Relaxed crystal structures

MgC2 (P42/mnm), relaxed in r2SCAN:
{"group": "P4_2/mnm", "cell": {"a": 3.936, "c": 4.935}, "sites": [["Mg", "2a", 0, 0, 0], ["C", "4f", 0.3882, 0.3882, 0]]}

SrC2 (C2/c), relaxed in r2SCAN:
{"group": "C2/c", "cell": {"a": 7.039, "b": 4.461, "c": 7.714, "beta": 107.4}, "sites": [["Sr", "4e", 0, 0.1797, 0.25], ["C", "8f", 0.2778, 0.1455, 0.056]]}

SrMgC4 (P42/nnm), relaxed in r2SCAN:
{"group": "P4_2/nnm", "origin": 1, "cell": {"a": 5.856, "c": 7.422}, "sites": [["Mg", "2a", 0, 0, 0], ["Sr", "2b", 0, 0, 0.5], ["C", "8m", 0.1999, 0.1999, 0.1877]]}

MgBeC4 (P42/nnm), relaxed in r2SCAN:
{"group": "P4_2/nnm", "origin": 1, "cell": {"a": 5.253, "c": 5.9}, "sites": [["Be", "2a", 0, 0, 0], ["Mg", "2b", 0, 0, 0.5], ["C", "8m", 0.1894, 0.1894, 0.1782]]}

MgC2 (C2/c), relaxed in r2SCAN:
{"group": "C2/c", "cell": {"a": 5.503, "b": 5.402, "c": 6.631, "beta": 103.12}, "sites": [["Mg", "4e", 0, -0.0176, 0.25], ["C", "8f", 0.2028, 0.1988, 0.066]]}

SrMgC4 (R32), relaxed in r2SCAN:
{"group": "R32", "cell": {"a": 8.196, "c": 17.134}, "sites": [["Mg", "9d", 0.3734, 0, 0], ["Sr", "9e", 0.6572, 0, 0.5], ["C", "18f", 0.3132, -0.0174, 0.4643], ["C", "18f", 0.7227, 0.0881, -0.0003]]}

BaC2 (I4/mmm), relaxed in r2SCAN:
{"group": "I4/mmm", "cell": {"a": 4.377, "c": 7.243}, "sites": [["Ba", "2a", 0, 0, 0], ["C", "4e", 0, 0, 0.4134]]}

SrBeC4 (R32), relaxed in r2SCAN:
{"group": "R32", "cell": {"a": 9.155, "c": 14.076}, "sites": [["Be", "9d", 0.2895, 0, 0], ["Sr", "9e", 0.6842, 0, 0.5], ["C", "18f", 0.2973, -0.0117, 0.4561], ["C", "18f", 0.8315, 0.0779, 0.0035]]}
